Relaxed crystal structures

Hf2S (P63/mmc), relaxed in HSE06+D3:
{"group": "P6_3/mmc", "cell": {"a": 3.235, "c": 12.133}, "sites": [["S", "2c", "1/3", "2/3", 0.25], ["Hf", "4f", "1/3", "2/3", 0.6005]]}

Hf2S (P63/mmc), no spin, relaxed in HSE06+D3:
{"group": "P6_3/mmc", "cell": {"a": 3.327, "c": 11.658}, "sites": [["S", "2b", 0, 0, 0.25], ["Hf", "4f", "1/3", "2/3", 0.6012]]}

Cs2S (P63/mmc), relaxed in HSE06+D3:
{"group": "P6_3/mmc", "cell": {"a": 5.045, "c": 11.511}, "sites": [["S", "2c", "1/3", "2/3", 0.25], ["Cs", "4f", "1/3", "2/3", 0.6015]]}

Na2Se (P63/mmc), relaxed in HSE06+D3:
{"group": "P6_3/mmc", "cell": {"a": 4.495, "c": 8.376}, "sites": [["Se", "2c", "1/3", "2/3", 0.25], ["Na", "4f", "1/3", "2/3", 0.5926]]}

HfS2 (P63/mmc), relaxed in HSE06+D3:
{"group": "P6_3/mmc", "cell": {"a": 3.499, "c": 11.995}, "sites": [["Hf", "2c", "1/3", "2/3", 0.25], ["S", "4f", "1/3", "2/3", 0.6207]]}

BaS2 (P63/mmc), relaxed in HSE06+D3:
{"group": "P6_3/mmc", "cell": {"a": 5.02, "c": 8.99}, "sites": [["Ba", "2c", "1/3", "2/3", 0.25], ["S", "4f", "1/3", "2/3", 0.6334]]}

BaSe2 (P63/mmc), relaxed in HSE06+D3:
{"group": "P6_3/mmc", "cell": {"a": 5.14, "c": 9.874}, "sites": [["Ba", "2c", "1/3", "2/3", 0.25], ["Se", "4f", "1/3", "2/3", 0.6292]]}

CaS2 (P63/mmc), relaxed in HSE06+D3:
{"group": "P6_3/mmc", "cell": {"a": 4.386, "c": 9.643}, "sites": [["Ca", "2c", "1/3", "2/3", 0.25], ["S", "4f", "1/3", "2/3", 0.639]]}

WS2 (P63/mmc), relaxed in HSE06+D3:
{"group": "P6_3/mmc", "cell": {"a": 3.12, "c": 11.925}, "sites": [["W", "2c", "1/3", "2/3", 0.25], ["S", "4f", "1/3", "2/3", 0.6191]]}
